Relaxed crystal structures

CaAuIn2 (Cmcm), relaxed in PBE:
{"group": "Cmcm", "cell": {"a": 4.628, "b": 10.954, "c": 7.705}, "sites": [["Ca", "4c", 0, 0.075, 0.25], ["Au", "4c", 0, 0.7891, 0.25], ["In", "8f", 0, 0.3646, 0.0502]]}

Cs2CaPt2 (Ibam), relaxed in PBE:
{"group": "Ibam", "cell": {"a": 8.109, "b": 13.614, "c": 7.209}, "sites": [["Ca", "4a", 0, 0, 0.25], ["Pt", "8j", 0.2058, 0.1006, 0], ["Cs", "8j", 0.1383, 0.3511, 0]]}

CaPt (F-43m), relaxed in PBE:
{"group": "F-43m", "cell": {"a": 6.475}, "sites": [["Ca", "4a", 0, 0, 0], ["Pt", "4c", 0.25, 0.25, 0.25]]}

Cs2CaAuBi (P4/nmm), relaxed in PBE:
{"group": "P4/nmm", "origin": 2, "cell": {"a": 5.444, "c": 16.914}, "sites": [["Ca", "2a", 0.75, 0.25, 0], ["Bi", "2c", 0.25, 0.25, 0.1062], ["Cs", "2c", 0.25, 0.25, 0.3832], ["Au", "2c", 0.25, 0.25, 0.5984], ["Cs", "2c", 0.25, 0.25, 0.8084]]}

CsCa4Bi3 (P4/mmm), relaxed in PBE:
{"group": "P4/mmm", "cell": {"a": 5.418, "c": 12.064}, "sites": [["Cs", "1a", 0, 0, 0], ["Bi", "1b", 0, 0, 0.5], ["Bi", "2h", 0.5, 0.5, 0.1995], ["Ca", "4i", 0, 0.5, 0.3354]]}

Cs2CaSn4 (Cmcm), relaxed in PBE:
{"group": "Cmcm", "cell": {"a": 8.588, "b": 14.2, "c": 11.13}, "sites": [["Ca", "4a", 0, 0, 0], ["Cs", "4b", 0, 0.5, 0], ["Cs", "4c", 0, 0.765, 0.25], ["Sn", "8g", 0.1775, 0.0535, 0.25], ["Sn", "8f", 0, 0.2082, 0.121]]}

Cs2SrCaBi2 (Pccm), relaxed in PBE:
{"group": "Pccm", "cell": {"a": 8.051, "b": 9.069, "c": 8.035}, "sites": [["Ca", "2e", 0, 0, 0.25], ["Sr", "2f", 0.5, 0, 0.25], ["Bi", "4q", 0.2381, 0.1934, 0], ["Cs", "4q", 0.2445, 0.6357, 0]]}
